Relaxed structures: Fddd TiGe2(010) on P21/m ZrS3(001)

4 cells of TiGe2(010) on 5 of ZrS3(001), with [100] along [100]; the film is strained by +4.0% and +2.5% in the plane and −1.4% along its normal. The learned potential PET-MAD placed the film on the substrate, for up to three pairs of terminations. DFT then relaxed up to 6 Å on each side of the interface, with the rest of the substrate held and the rest of the film rigid, and the same atoms of each slab alone.

The interface (48 Ge, 90 S, 24 Ti and 30 Zr atoms), relaxed in r2SCAN+rVV10:
192
Lattice="0 5.1429 0 -18.1836 0 0 0 0 51.2" pbc="T T F"
S -17.28 1.978 6.892
S -13.644 1.978 6.892
S -10.007 1.978 6.892
S -6.37 1.978 6.892
S -2.734 1.978 6.892
S -17.274 5.057 6.885
S -13.637 5.057 6.885
S -10 5.057 6.885
S -6.364 5.057 6.885
S -2.727 5.057 6.885
Zr -15.458 0.947 8.461
Zr -11.821 0.947 8.461
Zr -8.184 0.947 8.461
Zr -4.548 0.947 8.461
Zr -0.911 0.947 8.461
S -15.456 3.519 9.373
S -11.819 3.519 9.373
S -8.183 3.519 9.373
S -4.546 3.519 9.373
S -0.909 3.519 9.373
S -17.275 0.942 10.325
S -13.639 0.942 10.325
S -10.002 0.942 10.325
S -6.365 0.942 10.325
S -2.728 0.942 10.325
Zr -17.274 3.515 11.236
Zr -13.638 3.515 11.236
Zr -10.001 3.515 11.236
Zr -6.364 3.515 11.236
Zr -2.728 3.515 11.236
S -15.456 2.474 12.796
S -11.819 2.474 12.796
S -8.183 2.474 12.796
S -4.546 2.474 12.796
S -0.909 2.474 12.796
S -15.456 4.537 12.816
S -11.819 4.537 12.816
S -8.183 4.537 12.816
S -4.546 4.537 12.816
S -0.909 4.537 12.816
S -17.274 1.086 15.836
S -13.638 1.086 15.836
S -10.001 1.086 15.836
S -6.364 1.086 15.836
S -2.728 1.086 15.836
S -17.274 3.149 15.856
S -13.638 3.149 15.856
S -10.001 3.149 15.856
S -6.364 3.149 15.856
S -2.728 3.149 15.856
Zr -15.456 2.108 17.416
Zr -11.819 2.108 17.416
Zr -8.183 2.108 17.416
Zr -4.546 2.108 17.416
Zr -0.909 2.108 17.416
S -15.456 4.681 18.313
S -11.819 4.681 18.313
S -8.183 4.681 18.313
S -4.546 4.681 18.313
S -0.909 4.681 18.313
S -17.274 2.108 19.285
S -13.638 2.108 19.285
S -10.001 2.108 19.285
S -6.364 2.108 19.285
S -2.728 2.108 19.285
Zr -17.274 4.681 20.182
Zr -13.638 4.681 20.182
Zr -10.001 4.681 20.182
Zr -6.364 4.681 20.182
Zr -2.728 4.681 20.182
S -15.456 3.64 21.742
S -11.819 3.64 21.742
S -8.183 3.64 21.742
S -4.546 3.64 21.742
S -0.909 3.64 21.742
S -15.456 0.56 21.762
S -11.819 0.56 21.762
S -8.183 0.56 21.762
S -4.546 0.56 21.762
S -0.909 0.56 21.762
S -17.274 2.251 24.782
S -13.638 2.251 24.782
S -10.001 2.251 24.782
S -6.364 2.251 24.782
S -2.728 2.251 24.782
S -17.274 4.315 24.802
S -13.638 4.315 24.802
S -10.001 4.315 24.802
S -6.364 4.315 24.802
S -2.728 4.315 24.802
Zr -15.456 3.274 26.362
Zr -11.819 3.274 26.362
Zr -8.183 3.274 26.362
Zr -4.546 3.274 26.362
Zr -0.909 3.274 26.362
S -8.255 0.742 27.237
S -4.456 0.662 27.189
S -15.487 0.686 27.295
S -11.805 0.709 27.279
S -0.886 0.72 27.343
S -13.655 3.267 28.175
S -9.957 3.324 28.242
S -6.366 3.25 28.205
S -17.286 3.258 28.264
S -2.74 3.272 28.253
Zr -6.377 0.643 28.9
Zr -2.75 0.69 29.126
Zr -17.147 0.686 29.232
Zr -13.612 0.684 29.189
Zr -10.084 0.835 29.279
S -4.738 1.915 30.374
S -11.973 2.057 30.5
S -8.019 5.008 30.51
S -11.813 4.635 30.574
S -15.372 4.459 30.702
S -0.873 4.759 30.669
S -15.401 1.877 30.752
S -1.093 1.68 30.878
S -4.551 5.09 31.051
S -9.171 2.415 31.533
Ge -7.532 1.285 32.622
Ge -12.739 3.413 32.921
Ge -3.485 3.329 32.976
Ge -17.236 0.927 33.11
Ti -14.825 5.102 33.091
Ti -1.055 2.493 33.405
Ti -5.479 5.014 33.45
Ti -10.142 2.44 33.615
Ge -12.374 0.952 33.929
Ge -16.827 3.544 33.941
Ge -3.147 1.015 34.13
Ge -7.758 3.768 34.145
Ge -14.573 2.415 34.704
Ge -5.461 2.454 34.672
Ge -10.081 4.996 34.713
Ge -0.872 4.98 34.723
Ti -7.864 1.177 35.459
Ti -12.334 3.772 35.596
Ti -3.231 3.819 35.605
Ti -16.852 1.243 35.66
Ge -0.996 2.45 36.233
Ge -14.636 5.014 36.161
Ge -5.549 5.047 36.244
Ge -10.087 2.445 36.315
Ge -12.361 1.18 36.861
Ge -3.247 1.195 36.934
Ge -7.793 3.74 36.882
Ge -16.883 3.775 36.916
Ti -14.605 2.471 37.561
Ti -5.497 2.48 37.58
Ti -10.069 5.039 37.569
Ti -0.953 5.047 37.563
Ge -16.88 1.193 38.371
Ge -7.788 1.193 38.371
Ge -12.334 3.764 38.371
Ge -3.242 3.764 38.371
Ge -10.063 2.479 39.087
Ge -0.971 2.479 39.087
Ge -14.609 5.05 39.087
Ge -5.517 5.05 39.087
Ti -12.338 1.195 39.838
Ti -3.246 1.195 39.838
Ti -16.883 3.766 39.838
Ti -7.792 3.766 39.838
Ge -14.611 2.478 40.569
Ge -5.519 2.478 40.569
Ge -10.065 5.05 40.569
Ge -0.973 5.05 40.569
Ge -16.884 1.194 41.113
Ge -7.793 1.194 41.113
Ge -12.338 3.766 41.113
Ge -3.247 3.766 41.113
Ti -10.068 2.478 41.814
Ti -0.976 2.478 41.814
Ti -14.614 5.049 41.814
Ti -5.522 5.049 41.814
Ge -12.335 1.185 42.79
Ge -3.243 1.185 42.79
Ge -16.881 3.756 42.79
Ge -7.789 3.756 42.79
Ge -14.602 2.48 43.359
Ge -5.511 2.48 43.359
Ge -10.057 5.051 43.359
Ge -0.965 5.051 43.359
Ti -16.862 1.183 43.81
Ti -7.771 1.183 43.81
Ti -12.316 3.755 43.81
Ti -3.225 3.755 43.81
Ge -10.039 2.47 44.493
Ge -0.947 2.47 44.493
Ge -14.585 5.041 44.493
Ge -5.493 5.041 44.493

The strained slab of Fddd TiGe2(010) alone (48 Ge and 24 Ti atoms), relaxed in r2SCAN+rVV10:
72
Lattice="0 5.1429 0 -18.1836 0 0 0 0 25.6" pbc="T T F"
Ge -16.619 1.244 6.938
Ge -7.526 1.245 6.938
Ge -12.073 3.814 6.938
Ge -2.98 3.816 6.938
Ti -9.909 2.401 7.636
Ti -0.816 2.401 7.636
Ti -14.454 4.972 7.636
Ti -5.362 4.973 7.636
Ge -12.258 1.225 8.05
Ge -3.166 1.226 8.05
Ge -16.803 3.797 8.049
Ge -7.712 3.798 8.05
Ge -14.571 2.427 8.678
Ge -5.48 2.428 8.678
Ge -10.025 4.999 8.678
Ge -0.934 4.999 8.678
Ti -16.803 1.12 9.66
Ti -7.712 1.12 9.66
Ti -12.257 3.692 9.66
Ti -3.166 3.691 9.66
Ge -9.971 2.425 10.34
Ge -0.879 2.425 10.34
Ge -14.517 4.996 10.34
Ge -5.425 4.996 10.34
Ge -12.259 1.138 10.956
Ge -3.167 1.137 10.956
Ge -16.805 3.709 10.956
Ge -7.713 3.709 10.956
Ti -14.544 2.418 11.615
Ti -5.452 2.418 11.615
Ti -9.998 4.989 11.615
Ti -0.906 4.989 11.615
Ge -16.809 1.132 12.439
Ge -7.717 1.132 12.439
Ge -12.263 3.704 12.439
Ge -3.171 3.704 12.439
Ge -9.992 2.418 13.155
Ge -0.9 2.418 13.155
Ge -14.537 4.99 13.155
Ge -5.446 4.99 13.155
Ti -12.266 1.134 13.906
Ti -3.174 1.134 13.906
Ti -16.812 3.706 13.906
Ti -7.72 3.706 13.906
Ge -14.539 2.417 14.637
Ge -5.447 2.417 14.637
Ge -9.993 4.989 14.637
Ge -0.901 4.989 14.637
Ge -16.813 1.134 15.181
Ge -7.721 1.134 15.181
Ge -12.267 3.705 15.181
Ge -3.175 3.705 15.181
Ti -9.996 2.417 15.882
Ti -0.905 2.417 15.882
Ti -14.542 4.989 15.882
Ti -5.45 4.989 15.882
Ge -12.264 1.124 16.858
Ge -3.172 1.124 16.858
Ge -16.81 3.696 16.858
Ge -7.718 3.696 16.858
Ge -14.531 2.419 17.427
Ge -5.439 2.419 17.427
Ge -9.985 4.991 17.427
Ge -0.893 4.991 17.427
Ti -16.791 1.123 17.878
Ti -7.699 1.123 17.878
Ti -12.245 3.694 17.878
Ti -3.153 3.694 17.878
Ge -9.967 2.409 18.561
Ge -0.876 2.409 18.561
Ge -14.513 4.98 18.561
Ge -5.422 4.98 18.561
